Relaxed structures: amorphous SiO2/HfO2 with an oxide layer of 75% Y and 25% V

Each slab has the added oxide between SiO2 below and HfO2 above. Learned potentials melted, quenched and relaxed it. DFT then relaxed only its middle, for up to 12 steps.

A slab (Hf24O110Si24V2Y6), relaxed in r2SCAN:
166
Lattice="10.5 0 0 0 10.5 0 0 0 30" pbc="T T F"
O 4.412 6.795 5.487
O 7.144 5.593 5.589
O 6.762 8.245 5.627
O 9.366 8.758 5.636
O 7.743 0.365 5.821
O 1.712 7.989 5.818
O 1.966 5.513 6.023
Si 6.051 6.814 6.002
O 9.973 4.476 6.07
Si 2.872 6.86 6.208
Si 7.913 9.271 6.216
O 7.751 3.126 6.366
Si 8.308 4.665 6.392
O 5.55 1.588 6.497
Si 0.274 8.526 6.455
Si 7.18 1.645 6.696
Si 0.908 4.649 6.929
O 0.64 10.018 6.947
O 3.124 0.401 7.048
O 1.903 3.441 7.452
Si 4.538 0.977 7.615
O 5.881 6.712 7.614
O 10.245 7.582 7.655
O 8.402 5.485 7.789
O 3.268 7.054 7.786
Si 1.796 0.036 7.918
O 7.734 9.245 7.865
O 4.245 4.676 7.99
O 7.498 1.3 8.274
O 0.429 5.288 8.362
Si 4.544 6.226 8.372
Si 9.655 6.299 8.44
Si 3.195 3.532 8.464
O 5.365 10.351 8.465
O 4.045 2.17 8.573
O 1.057 1.199 8.812
Si 6.973 10.341 8.823
O 2.264 9.379 8.963
O 2.363 3.375 9.907
O 4.699 6.41 9.945
O 9.203 6.762 9.894
Si 1.554 1.969 10.152
O 7.178 10.003 10.316
Si 2.751 9.759 10.58
O 2.506 0.848 10.842
O 0.23 2.124 11.063
O 4.304 9.643 11.144
Si 5.426 5.862 11.295
O 6.945 6.451 11.293
Si 8.489 6.896 11.327
O 5.322 4.283 11.467
O 1.93 8.897 11.72
O 8.596 8.462 11.81
Si 7.785 9.848 11.775
O 8.607 0.71 12.032
Si 10.051 1.37 12.316
O 9.33 5.983 12.358
O 4.585 6.577 12.492
Si 4.902 10.013 12.639
O 6.511 9.812 12.737
O 0.415 0.102 12.843
Si 1.09 9.169 13.098
O 4.54 0.943 13.306
Y 5.215 3.176 13.256
O 9.915 2.539 13.437
O 0.218 7.884 13.434
Si 10.053 6.423 13.745
O 4.364 8.909 13.709
Si 4.406 7.282 13.904
O 6.789 4.21 14.169
O 0.535 5.41 14.479
O 2.002 2.014 14.571
O 3.929 4.366 14.635
O 2.975 6.981 14.646
O 1.869 9.354 14.589
V 0.375 2.272 14.905
O 8.882 6.626 14.874
O 5.554 6.885 14.954
O 10.239 0.783 15.412
Hf 7.221 5.626 15.383
Y 3.347 0.552 15.508
Si 2.361 8.122 15.617
O 4.609 2.295 16.091
V 4.171 3.933 16.216
O 0.197 3.169 16.345
O 3.584 8.773 16.484
Y 10.435 5.471 16.565
O 8.343 4.674 16.728
O 1.348 7.533 16.747
O 5.532 4.919 16.837
O 7.169 7.518 16.881
O 2.782 4.386 17.176
Y 5.097 7.194 17.192
O 2.141 0.686 17.289
Y 10.415 0.898 17.5
O 9.335 6.529 18.45
O 8.839 2.152 18.645
Y 7.46 4.163 18.606
O 8.84 9.777 18.608
Hf 7.858 7.863 18.675
Hf 1.995 7.804 18.809
O 6.223 2.322 18.919
O 1.167 5.813 18.852
O 6.279 9.513 18.93
O 0.851 9.613 18.866
O 0.929 2.397 19.016
O 3.474 2.395 18.982
O 6.494 6.263 19.039
O 3.763 6.75 19.024
Hf 2.245 4.032 19.157
Hf 2.392 0.665 19.348
Hf 7.485 0.739 19.312
O 3.337 9.276 19.396
O 9.01 4.339 20.212
Hf 10.149 6.051 20.307
Hf 4.891 2.56 20.433
O 3.732 4.381 20.445
Hf 10.018 2.573 20.455
Hf 5.093 5.963 20.455
Hf 10.069 9.534 20.464
Hf 4.992 9.595 20.499
O 8.934 7.827 20.575
O 1.058 7.736 20.71
O 3.828 0.795 20.799
O 8.926 0.757 20.767
O 0.994 0.697 20.926
O 0.955 4.213 20.895
O 6.207 4.252 20.878
O 6.281 0.741 20.955
O 5.817 7.801 21.014
O 5.041 2.518 22.587
O 10.295 2.517 22.563
O 5.04 6.018 22.586
O 10.294 6.016 22.563
O 5.04 9.517 22.587
O 10.294 9.516 22.563
O 2.323 2.51 22.772
O 7.568 2.519 22.77
O 2.322 6.012 22.769
O 7.567 6.017 22.771
O 2.323 9.513 22.772
O 7.565 9.518 22.773
Hf 1.208 4.261 23.048
Hf 1.208 7.763 23.048
Hf 1.209 0.762 23.051
Hf 6.453 0.768 23.068
Hf 6.453 4.267 23.069
Hf 6.453 7.766 23.068
Hf 3.788 2.511 24.17
Hf 9.045 2.517 24.151
Hf 3.787 6.011 24.168
Hf 9.045 6.015 24.15
Hf 3.789 9.511 24.17
Hf 9.044 9.516 24.15
O 5.083 0.765 24.542
O 10.336 0.766 24.518
O 5.084 4.265 24.544
O 10.339 4.263 24.519
O 5.084 7.763 24.543
O 10.338 7.767 24.517
O 2.64 0.761 24.591
O 7.897 0.769 24.585
O 2.641 4.262 24.586
O 7.899 4.268 24.587
O 2.64 7.761 24.586
O 7.899 7.766 24.585

A slab (Hf24O110Si24V2Y6), relaxed in r2SCAN:
166
Lattice="10.5 0 0 0 10.5 0 0 0 29" pbc="T T F"
O 4.008 6.889 5.002
O 0.987 2.714 5.139
O 1.86 5.415 5.128
O 1.375 8.033 5.185
O 0.278 0.039 5.332
O 5.607 4.732 5.372
O 6.736 7.254 5.386
O 9.162 8.438 5.54
Si 2.464 6.873 5.598
O 5.872 1.86 5.723
Si 5.41 6.345 5.696
Si 0.933 4.253 5.761
Si 0.179 8.973 5.838
O 9.908 4.815 5.867
Si 1.073 1.298 5.991
O 6.916 9.828 5.985
O 2.594 0.757 6.212
Si 6.163 3.413 6.189
O 7.766 3.491 6.208
Si 7.649 8.38 6.177
Si 6.219 0.589 6.72
Si 8.824 4.387 7.007
O 2.664 7.051 7.218
O 1.383 4.031 7.29
O 5.21 6.527 7.294
O 4.829 0.07 7.416
O 0.377 8.959 7.437
O 0.527 1.597 7.521
Si 3.307 0.58 7.667
O 5.564 3.476 7.69
O 8.032 5.595 7.687
O 7.292 1.156 7.832
O 7.77 8.082 7.787
Si 3.836 6.4 8.145
O 9.531 3.603 8.247
O 3.392 2.081 8.29
Si 0.557 3.048 8.269
O 3.46 4.846 8.268
Si 4.21 3.451 8.553
O 2.446 10.055 8.63
Si 7.911 6.801 8.736
Si 1.12 9.217 8.819
Si 7.218 0.774 9.464
O 9.333 6.73 9.468
O 4.075 7.164 9.518
O 1.249 7.823 9.646
O 0.186 10.209 9.658
O 0.985 3.285 9.834
O 6.721 6.79 9.821
O 5.724 0.362 9.929
O 8.137 10.018 10.009
O 4.655 3.538 10.121
O 7.759 2.063 10.269
Si 0.019 7.133 10.456
Si 5.315 7.14 10.571
Si 9.57 9.84 10.732
O 0.58 5.766 11.131
Si 0.398 4.118 11.158
O 9.303 3.873 11.295
O 5.289 8.585 11.28
Si 5.017 10.231 11.29
O 3.486 0.22 11.401
O 9.861 8.351 11.361
Si 5.091 4.225 11.541
O 5.028 5.87 11.549
Si 7.994 2.968 11.58
O 9.855 0.499 11.823
O 6.649 3.823 11.848
O 1.265 3.583 12.411
O 5.799 0.319 12.596
Y 2.675 1.81 12.62
O 4.048 3.691 12.645
O 8.309 2.103 12.963
V 9.782 0.904 13.521
O 0.972 0.966 13.865
O 8.952 10.118 14.139
Y 2.476 4.717 14.196
Y 6.891 0.699 14.256
O 8.951 4.588 14.283
O 2.978 2.501 14.691
O 6.688 2.874 14.967
O 1.33 6.559 15.146
O 9.379 1.92 15.206
V 8.338 3.353 15.193
O 0.874 3.953 15.452
O 5.287 0.573 15.68
O 4.155 4.983 15.727
O 8.809 6.996 15.719
Hf 10.25 5.611 15.796
O 5.012 7.556 15.813
Y 1.239 1.951 16.011
Y 4.653 2.736 16.061
O 2.808 9.554 16.213
Hf 4.694 9.411 16.548
Si 4.523 6.266 16.643
O 8.434 4.063 16.765
Y 1.571 8.014 17.043
Hf 8.41 7.966 17.337
O 6.857 9.231 17.348
O 2.925 2.437 17.457
O 10.071 9.048 17.458
O 0.268 6.099 17.71
O 3.364 6.745 17.71
O 5.622 5.853 17.819
O 5.947 2.923 17.935
O 0.274 2.416 18.07
Hf 7.144 4.57 18.385
O 8.26 6.268 18.491
O 4.665 9.685 18.541
O 1.683 9.551 18.814
Hf 1.997 2.748 19.199
O 8.581 0.598 19.326
O 8.422 8.581 19.412
Hf 6.712 9.595 19.377
O 3.474 4.165 19.536
Hf 10.201 9.589 19.474
O 8.636 4.053 19.615
Hf 9.995 5.873 19.556
Hf 4.363 6.258 19.643
Hf 9.538 2.263 19.652
Hf 4.932 2.59 19.652
O 3.293 1.326 19.867
Hf 3.258 9.659 19.933
O 0.691 4.227 20.086
O 5.964 4.402 20.117
O 0.322 7.685 20.105
O 5.882 7.806 20.103
O 6.009 0.893 20.16
O 0.619 1.002 20.18
O 3.185 7.692 20.186
O 4.642 2.578 21.767
O 9.892 2.581 21.756
O 4.642 6.077 21.767
O 9.896 6.083 21.753
O 4.638 9.585 21.768
O 9.892 9.591 21.753
O 1.924 2.582 21.959
O 7.17 2.579 21.961
O 1.924 6.079 21.955
O 7.17 6.082 21.953
O 1.921 9.583 21.96
O 7.168 9.582 21.954
Hf 0.807 0.834 22.241
Hf 0.809 4.33 22.238
Hf 6.056 4.33 22.247
Hf 0.811 7.831 22.236
Hf 6.055 7.831 22.248
Hf 6.053 0.831 22.25
Hf 8.647 2.58 23.343
Hf 8.646 6.082 23.338
Hf 8.645 9.582 23.339
Hf 3.393 2.579 23.353
Hf 3.392 6.077 23.351
Hf 3.391 9.58 23.354
O 4.689 0.83 23.729
O 9.941 0.834 23.716
O 4.69 4.326 23.723
O 9.94 4.332 23.709
O 4.69 7.829 23.723
O 9.943 7.834 23.706
O 2.246 0.832 23.774
O 7.5 0.829 23.772
O 2.245 4.331 23.774
O 7.5 4.334 23.769
O 2.248 7.828 23.769
O 7.502 7.833 23.767

A slab (Hf24O110Si24V2Y6), relaxed in r2SCAN:
166
Lattice="10.5 0 0 0 10.5 0 0 0 30" pbc="T T F"
O 7.545 0.778 5.477
O 10.329 0.141 5.593
O 1.851 8.677 5.705
O 4.796 1.503 5.821
O 2.401 5.958 5.923
O 2.276 0.732 5.971
O 6.737 3.185 5.989
Si 8.825 0.057 6.205
Si 6.364 1.635 6.234
O 4.416 7.71 6.206
O 8.548 8.969 6.2
Si 1.202 10.078 6.298
O 6.147 5.694 6.401
Si 2.773 7.508 6.358
O 2.776 3.269 6.481
Si 3.366 1.736 6.588
O 0.393 4.509 6.937
Si 2.027 4.667 6.891
Si 6.69 4.343 7.101
O 9.346 6.672 7.141
Si 5.548 6.995 7.162
Si 8.456 7.984 7.466
O 8.212 4.478 7.644
O 8.913 0.657 7.738
O 6.854 7.806 7.674
O 6.475 1.238 7.816
Si 9.656 5.201 7.752
O 0.888 9.844 7.889
O 2.497 7.604 7.958
O 3.584 1.217 8.103
O 5.593 3.934 8.244
O 2.55 5.073 8.379
O 4.798 6.534 8.523
Si 7.773 1.135 8.8
O 9.142 8.653 8.771
Si 3.217 6.475 8.869
Si 0.05 9.358 9.191
O 10.115 5.268 9.3
O 8.329 2.512 9.475
Si 3.92 0.984 9.672
Si 5.325 3.789 9.835
O 0.893 8.294 10.044
O 7.417 0.213 10.103
O 4.966 2.228 10.13
O 10.237 0.101 10.196
O 4.411 10.067 10.188
O 6.726 4.38 10.439
O 3.092 6.771 10.432
O 2.516 1.319 10.466
O 4.281 4.626 10.72
Si 7.896 3.363 10.783
Si 10.377 5.054 10.873
O 1.153 4.106 11.147
O 9.129 4.132 11.491
Si 3.847 5.926 11.612
Si 0.867 7.908 11.639
Si 7.327 0.636 11.673
O 0.122 6.434 11.677
O 7.163 2.289 11.783
Si 10.216 10.49 11.811
Si 2.386 1.34 12.068
Y 4.244 9.06 12.179
O 2.249 8.21 12.342
O 10.285 8.972 12.288
O 8.82 0.593 12.391
O 0.798 1.069 12.395
O 4.928 6.811 12.4
O 6.183 0.024 12.574
O 2.821 2.808 12.631
Si 1.857 4.117 12.626
O 2.781 5.422 12.717
O 3.475 0.486 12.858
Y 5.188 2.066 13.437
O 0.761 3.99 13.783
Y 9.615 2.461 13.964
O 7.356 2.787 14.335
O 4.649 4.062 14.311
O 7.306 5.509 14.352
Y 5.152 6.262 14.695
O 4.084 8.505 14.708
O 0.08 0.918 14.99
V 7.556 4.203 15.344
O 1.379 8.842 15.405
O 4.928 1.502 15.481
O 2.691 6.402 15.538
Si 2.773 8.023 15.625
O 9.265 3.826 15.656
Y 0.904 4.951 15.952
Hf 4.376 3.287 16.142
V 0.786 10.378 16.152
O 6.205 4.34 16.431
O 9.979 6.435 16.383
O 6.018 7.405 16.426
O 2.496 3.362 16.537
Y 5.19 9.455 16.638
O 2.162 0.583 16.77
O 3.32 8.35 17.154
O 10.16 10.422 17.396
O 7.49 0.236 18.137
O 4.511 0.414 18.165
O 4.541 2.931 18.193
O 0.976 5.24 18.223
O 7.883 5.448 18.204
O 7.83 2.733 18.293
O 4.394 5.809 18.293
Hf 6.321 6.735 18.327
Hf 9.769 6.672 18.277
Hf 2.699 1.766 18.456
O 0.757 2.34 18.471
Hf 9.429 1.494 18.642
O 0.77 7.879 18.575
Hf 2.479 6.956 18.667
Hf 6.131 1.723 18.781
O 8.189 7.888 18.862
O 5.767 8.636 18.936
Hf 7.91 4.257 19.833
Hf 4.371 4.438 19.826
Hf 7.686 9.553 19.755
O 2.7 3.207 19.891
Hf 0.823 4.072 19.875
Hf 4.205 9.704 19.897
O 3.136 8.158 19.984
O 2.743 0.575 20.101
O 9.542 3.029 20.099
O 9.277 0.284 20.16
O 6.094 3.178 20.155
O 9.654 5.574 20.202
O 6.143 5.738 20.232
O 6.072 0.372 20.327
O 2.58 5.623 20.284
O 0.84 4.49 21.944
O 4.341 4.489 21.942
O 7.843 4.492 21.94
O 0.833 9.741 21.937
O 4.342 9.74 21.937
O 7.852 9.742 21.937
O 0.84 1.768 22.131
O 4.341 1.765 22.133
O 7.843 1.768 22.128
O 0.838 7.016 22.133
O 4.34 7.014 22.134
O 7.841 7.017 22.129
Hf 9.591 0.649 22.422
Hf 2.588 0.654 22.42
Hf 6.094 0.652 22.419
Hf 2.588 5.9 22.427
Hf 6.091 5.901 22.424
Hf 9.589 5.899 22.424
Hf 0.84 3.234 23.526
Hf 4.341 3.237 23.523
Hf 7.843 3.235 23.522
Hf 0.837 8.488 23.521
Hf 4.341 8.487 23.52
Hf 7.842 8.487 23.52
O 2.59 2.088 23.948
O 6.092 2.088 23.947
O 9.591 2.084 23.949
O 2.591 4.53 23.899
O 6.092 4.529 23.895
O 9.587 4.527 23.898
O 2.589 7.341 23.949
O 6.091 7.339 23.947
O 9.588 7.335 23.949
O 2.587 9.78 23.888
O 6.093 9.78 23.889
O 9.591 9.779 23.9

A slab (Hf24O110Si24V2Y6), relaxed in r2SCAN:
166
Lattice="10.5 0 0 0 10.5 0 0 0 29" pbc="T T F"
O 3.939 5.173 5.039
O 6.318 6.711 5.016
O 8.316 8.392 5.194
O 9.181 1.003 5.336
O 1.421 1.264 5.27
O 1.202 4.577 5.334
O 3.978 0.631 5.471
O 8.992 4.563 5.532
O 10.44 6.802 5.542
O 5.67 9.144 5.503
O 0.269 9.429 5.471
O 6.534 1.057 5.695
Si 5.37 5.598 5.707
Si 6.825 8.054 5.777
Si 0.126 0.5 5.853
O 6.305 4.277 5.864
Si 2.709 4.539 5.926
Si 9.786 8.22 5.901
Si 10.389 5.257 6.015
Si 5.329 0.082 6.145
Si 2.78 1.459 6.139
O 3.137 3.019 6.224
Si 7.97 1.132 6.417
Si 7.769 4.099 6.522
O 8.038 2.604 7.053
O 4.993 6.322 7.108
O 2.613 5.385 7.311
O 7.034 8.044 7.406
O 0.086 0.824 7.466
O 9.595 8.329 7.516
O 8.042 10.459 7.529
O 2.591 0.856 7.64
O 10.423 5.112 7.649
O 5.168 0.045 7.768
O 7.86 4.992 7.872
Si 8.206 8.943 8.095
Si 3.793 6.082 8.151
Si 1.27 0.757 8.567
Si 9.235 4.966 8.741
O 3.539 7.436 9.013
O 4.392 4.877 9.078
Si 4.882 0.719 9.233
O 1.132 9.745 9.223
O 4.204 2.215 9.533
O 9.317 3.646 9.675
O 9.301 6.227 9.748
O 8.246 8.663 9.67
O 6.405 0.745 9.796
O 1.231 1.775 9.795
O 3.892 10.088 9.88
Si 3.862 3.754 10.115
Si 3.877 8.491 10.257
O 2.426 4.279 10.639
Si 9.009 7.573 10.574
Si 1.081 9.241 10.758
O 0.001 8.037 11.05
O 5.169 8.178 11.109
O 2.436 8.368 11.121
Si 9.025 3.215 11.223
Si 7.056 0.777 11.294
Si 1.125 1.606 11.442
O 7.754 2.245 11.404
O 4.903 3.846 11.43
O 0.772 0.006 11.686
O 7.979 10.072 11.79
O 10.346 2.532 11.85
Y 1.74 5.962 11.894
O 8.155 7.198 11.915
O 8.707 4.589 12.016
O 5.732 0.513 12.221
O 2.43 1.906 12.274
O 3.739 6.147 12.439
Si 4.863 5.036 12.61
Y 6.443 8.852 12.671
O 6.336 5.694 12.752
Si 7.955 5.771 12.812
Y 4.424 2.037 12.991
O 4.471 4.122 13.876
O 1.163 5.605 13.917
O 8.512 5.966 14.258
O 5.38 1.616 14.779
O 5.939 9.028 14.868
Y 2.764 4.675 15.174
O 1.52 2.983 15.425
Y 10.137 5.723 15.63
O 0.026 10.485 15.912
O 9.18 7.885 16.115
O 9.403 3.642 16.322
O 1.149 7.598 16.294
O 4.077 7.732 16.315
V 5.226 8.988 16.375
Hf 0.208 2.017 16.453
Hf 5.2 2.065 16.595
O 4.158 3.748 16.647
V 10.479 8.892 16.619
O 4.442 0.027 16.836
O 2.112 5.398 17.258
O 6.414 8.719 17.622
O 6.772 2.485 17.705
Hf 2.685 7.346 17.846
O 1.598 1.714 17.956
O 1.632 9.287 17.972
O 7.082 5.42 18.085
O 9.694 5.605 18.054
O 9.581 2.047 18.237
Hf 8.394 3.761 18.234
O 9.655 9.058 18.197
Y 8.184 7.343 18.275
O 4.165 2.011 18.471
Hf 3.231 4.04 18.471
Hf 3.034 0.216 18.642
O 4.124 5.901 18.773
O 3.941 8.757 18.89
O 6.831 0.311 19.586
O 1.559 3.894 19.598
O 1.554 7.182 19.557
Hf 0.375 1.952 19.733
Hf 5.878 5.41 19.71
Hf 0.305 5.563 19.728
Hf 5.737 9.2 19.71
Hf 5.842 2.013 19.762
Hf 0.402 9.132 19.779
O 6.544 7.337 19.935
O 6.991 3.673 19.956
O 1.693 0.279 20.112
O 9.572 3.834 20.131
O 4.426 3.824 20.191
O 9.546 7.307 20.209
O 4.383 0.315 20.26
O 9.712 0.273 20.275
O 0.243 2.044 21.857
O 5.494 2.045 21.86
O 5.494 5.55 21.859
O 0.244 5.553 21.855
O 0.245 9.051 21.856
O 5.494 9.05 21.859
O 2.966 2.054 22.053
O 8.216 2.055 22.053
O 2.967 5.553 22.054
O 8.215 5.554 22.051
O 2.966 9.053 22.052
O 8.218 9.052 22.052
Hf 4.082 0.303 22.342
Hf 9.332 0.304 22.34
Hf 4.081 3.804 22.346
Hf 9.329 3.805 22.342
Hf 4.081 7.305 22.343
Hf 9.332 7.303 22.34
Hf 1.496 2.05 23.442
Hf 6.746 2.051 23.444
Hf 1.495 5.552 23.441
Hf 6.746 5.553 23.444
Hf 1.496 9.052 23.441
Hf 6.748 9.052 23.443
O 0.202 0.303 23.813
O 5.454 0.304 23.815
O 0.203 3.805 23.811
O 5.453 3.802 23.817
O 0.202 7.305 23.813
O 5.453 7.306 23.815
O 2.643 0.303 23.866
O 7.894 0.302 23.866
O 2.643 3.802 23.869
O 7.894 3.804 23.869
O 2.643 7.302 23.867
O 7.895 7.301 23.867

A slab (Hf24O110Si24V2Y6), relaxed in r2SCAN:
166
Lattice="10.5 0 0 0 10.5 0 0 0 30" pbc="T T F"
O 1.486 5.811 5.446
O 1.448 0.438 5.74
O 2.027 2.975 5.702
O 0.643 8.482 5.803
O 9.312 0.175 6.121
O 3.98 1.221 6.118
O 10.128 4.132 6.199
Si 1.259 4.335 6.16
O 6.756 0.891 6.283
Si 2.407 1.551 6.436
Si 1.515 7.2 6.356
O 5.111 9.277 6.364
Si 0.287 9.986 6.362
O 3.102 7.544 6.569
Si 5.26 0.381 6.688
Si 8.188 0.898 7.095
Si 4.492 8.036 7.247
O 8.543 2.497 7.422
O 7.865 5.227 7.376
O 5.612 6.841 7.443
Si 9.067 4.085 7.455
O 1.867 4.511 7.663
O 0.76 6.857 7.762
O 0.387 9.993 7.985
O 2.063 1.444 8.066
Si 6.961 6.324 8.241
O 5.217 0.581 8.289
O 8.077 10.421 8.44
Si 0.943 5.465 8.583
O 10.018 4.666 8.706
O 7.754 7.709 8.674
O 4.125 8.691 8.704
Si 0.948 0.635 8.987
O 6.552 5.357 9.444
Si 7.75 9.159 9.378
Si 4.861 9.972 9.397
O 10.307 1.667 9.658
O 6.285 9.413 9.998
O 1.54 5.642 10.072
O 8.118 3.176 10.214
O 1.669 0.049 10.289
O 5.541 3.042 10.325
Si 6.769 4.082 10.406
O 8.933 9.051 10.468
O 3.077 2.319 10.822
O 4.167 10.463 10.753
Si 9.328 2.267 10.852
Si 2.832 0.772 11.137
O 3.85 4.824 11.115
Si 4.307 3.268 11.378
Si 2.371 5.335 11.442
O 8.767 1.03 11.753
O 6.611 4.822 11.827
O 8.334 6.806 11.759
Si 9.076 8.234 11.841
O 9.975 3.245 11.974
O 0.128 8.101 12.231
O 1.792 4.124 12.379
O 2.278 6.65 12.395
O 2.511 0.579 12.726
Si 7.257 6.015 12.702
O 4.735 2.904 12.87
Si 0.314 4.117 13.045
O 8.404 9.166 13.018
O 10.433 5.684 13.129
Si 8.746 0.302 13.226
Si 0.886 7.011 13.166
O 4.043 8.606 13.423
O 6.415 7.098 13.484
O 7.934 4.955 13.768
V 3.468 10.058 13.852
O 7.377 0.68 13.986
O 10.068 0.456 14.094
Y 6.263 2.468 14.316
O 4.831 0.473 14.423
O 0.33 3.498 14.548
Y 6.348 8.978 14.518
O 1.051 7.504 14.684
Y 1.2 1.473 15.029
O 2.398 9.947 15.159
Si 7.954 4.978 15.37
O 8.115 3.427 15.788
O 6.555 5.65 15.84
O 9.208 5.8 15.939
O 4.663 8.974 16.139
Y 2.787 7.7 16.151
O 5.808 1.986 16.323
Y 9.727 7.945 16.291
O 7.651 8.875 16.266
O 2.952 1.767 16.485
Hf 4.505 0.471 16.62
Hf 10.259 4.04 16.704
O 4.016 5.828 16.776
O 0.505 2.208 16.912
O 1.153 5.441 16.957
O 1.095 8.664 17.245
V 5.605 5.726 17.292
Y 7.198 2.234 18.037
O 5.87 0.215 18.145
O 5.909 4.29 18.148
O 8.886 3.853 18.218
O 5.916 7.178 18.193
O 8.82 7.729 18.256
O 3.349 0.203 18.425
O 8.449 0.244 18.38
Hf 2.141 2.087 18.367
Hf 7.196 9.072 18.35
O 3.346 3.796 18.525
O 2.967 7.395 18.601
Hf 2.081 5.407 18.757
Hf 1.872 9.255 19.019
O 0.907 3.596 19.075
O 0.892 0.642 19.177
O 0.373 5.922 19.724
O 5.819 2.156 19.883
Hf 9.601 0.24 20.007
Hf 4.705 0.383 20.02
Hf 9.676 4.037 20.03
O 5.725 9.023 19.964
Hf 4.7 3.882 20.056
Hf 4.594 7.313 20.053
Hf 9.493 7.309 20.074
O 0.325 8.887 20.15
O 5.582 5.638 20.331
O 3.247 1.982 20.417
O 8.831 2.135 20.415
O 3.113 5.556 20.528
O 8.46 5.592 20.548
O 8.31 9.104 20.455
O 3.237 9.14 20.553
O 4.374 0.339 22.164
O 9.621 0.348 22.152
O 4.378 3.841 22.161
O 9.623 3.845 22.155
O 4.378 7.333 22.167
O 9.626 7.342 22.156
O 1.847 0.334 22.348
O 1.848 3.833 22.349
O 7.094 0.348 22.355
O 7.096 3.85 22.36
O 1.852 7.332 22.355
O 7.096 7.345 22.359
Hf 2.964 2.085 22.641
Hf 8.209 2.098 22.64
Hf 2.966 5.582 22.645
Hf 8.211 5.597 22.645
Hf 2.964 9.085 22.646
Hf 8.209 9.097 22.639
Hf 0.374 0.336 23.736
Hf 5.625 0.343 23.749
Hf 0.375 3.834 23.739
Hf 0.376 7.334 23.74
Hf 5.625 3.844 23.751
Hf 5.627 7.341 23.753
O 4.331 2.093 24.118
O 9.582 2.093 24.112
O 4.328 5.585 24.126
O 9.58 5.592 24.118
O 4.328 9.091 24.125
O 9.578 9.097 24.11
O 1.523 2.082 24.162
O 6.774 2.095 24.171
O 1.52 5.581 24.163
O 6.773 5.597 24.177
O 1.519 9.084 24.163
O 6.771 9.095 24.168
